Relaxed structures from a DFT study of the aqueous cleavage of the Si-Si bond of Si(OSiH3)2(SiH3)-SiH3 (a cluster model of silicon under its native oxide) by water; 3 further explicit waters

They can include metastable forms and fragments. Learned potentials proposed many of the starting structures.

The reactants' complex (20 H, 6 O and 5 Si atoms, singlet), relaxed in B3LYP-D4 in a continuum of water:
31
pbc="F F F"
Si 0.112 -2.323 -0.265
O 0.713 -0.995 0.522
Si 0.293 0.127 1.658
Si 2.04 1.686 1.86
O -1.036 0.94 1.083
Si -2.657 1.174 1.342
Si -0.246 -0.976 3.673
O -0.204 1.808 -1.597
O 2.153 0.41 -1.887
O 1 -1.097 -3.882
O -1.443 0.037 -3.319
H -1.067 -1.937 -1.074
H 1.184 -2.849 -1.135
H -0.287 -3.345 0.733
H 1.786 2.537 3.053
H 3.339 0.987 2.042
H 2.115 2.554 0.658
H -2.889 2.602 1.651
H -3.092 0.327 2.478
H -3.385 0.794 0.11
H -0.738 0.001 4.679
H 0.978 -1.633 4.202
H -1.29 -2.012 3.455
H -0.726 1.212 -2.187
H -0.529 1.613 -0.699
H 1.348 0.967 -1.732
H 2.196 -0.162 -1.105
H 1.364 -0.821 -4.737
H 1.508 -0.584 -3.205
H -0.61 -0.427 -3.582
H -1.93 -0.615 -2.791

The products' complex (20 H, 6 O and 5 Si atoms, singlet), relaxed in B3LYP-D4 in a continuum of water:
31
pbc="F F F"
Si -3.099 -0.519 0.357
O -1.715 -0.16 1.177
Si -0.1 0.066 1.128
Si 0.891 -0.742 3.08
O 0.522 -0.733 -0.158
Si 0.971 -0.738 -1.745
Si -0.487 -3.925 0.213
O 2.43 2.722 0.211
O 1.406 3.515 -2.202
O -1.069 2.577 -1.429
O 0.106 1.685 0.932
H -3.887 -1.478 1.165
H -3.881 0.724 0.156
H -2.769 -1.119 -0.957
H 2.355 -0.484 3.043
H 0.668 -2.204 3.22
H 0.319 -0.056 4.269
H 1.784 0.464 -2.042
H -0.233 -0.75 -2.609
H 1.774 -1.957 -1.987
H -1.31 -3.122 1.147
H 0.946 -3.793 0.563
H -0.713 -3.461 -1.177
H 1.021 2.044 0.725
H 2.166 3.007 -0.702
H -1.749 3.255 -1.294
H 1.718 2.961 -2.934
H 3.112 2.046 0.079
H 0.484 3.205 -2.023
H -0.888 -5.351 0.319
H -0.775 2.322 -0.526

An intermediate (20 H, 6 O and 5 Si atoms, singlet), relaxed in B3LYP-D4 in a continuum of water:
31
pbc="F F F"
Si -0.707 -2.301 3.029
O -1 -1.865 1.486
Si -0.1 -1.049 0.198
Si -1.946 0.388 -0.077
O 0.9 -0.022 -1.135
Si 0.764 -0.07 -2.772
Si 0.115 -3.099 -0.938
O 0.943 1.891 2.288
O 1.425 2.28 -0.222
O -0.264 3.899 -1.328
O 1.162 -0.652 1.279
H 0.49 -3.177 3.158
H -1.882 -3.059 3.535
H -0.506 -1.125 3.92
H -3.214 -0.381 -0.238
H -2.116 1.223 1.15
H -1.875 1.336 -1.229
H 0.7 1.318 -3.3
H -0.478 -0.784 -3.173
H 1.922 -0.755 -3.402
H 0.96 -3.105 -2.167
H 0.708 -4.097 0
H -1.222 -3.627 -1.334
H 0.035 2.126 2.538
H 0.932 0.912 2.158
H 1.221 2.235 0.779
H 1.228 1.325 -0.613
H 0.769 2.93 -0.654
H 0.093 4.303 -2.135
H 1.972 -0.375 0.824
H -1.027 3.376 -1.626

An intermediate (20 H, 6 O and 5 Si atoms, singlet), relaxed in B3LYP-D4 in a continuum of water:
31
pbc="F F F"
Si -2.341 1.153 2.846
O -1.609 0.674 1.43
Si -0.094 0.696 0.778
Si -0.155 1.809 -1.273
O 0.887 1.454 1.838
Si 2.406 1.633 2.458
Si 2.912 -1.105 -1.252
O -1.26 -2.361 -0.811
O -0.185 -1.973 -3.107
O 0.346 -0.884 0.607
O -3.304 -0.85 -0.401
H -2.182 2.615 3.021
H -1.734 0.441 3.993
H -3.773 0.803 2.722
H -1.032 1.07 -2.217
H 1.21 1.894 -1.854
H -0.691 3.185 -1.101
H 3.001 0.303 2.725
H 3.252 2.373 1.493
H 2.288 2.4 3.719
H 2.452 -1.232 -2.71
H 3.936 -2.23 -1.28
H 3.859 0.066 -1.458
H -2.131 -1.823 -0.747
H -0.617 -1.866 -0.196
H -0.869 -2.24 -1.756
H -0.113 -2.77 -3.656
H -2.883 -0.225 0.223
H 1.248 -1.01 0.069
H -3.563 -0.309 -1.165
H 0.739 -1.694 -2.94
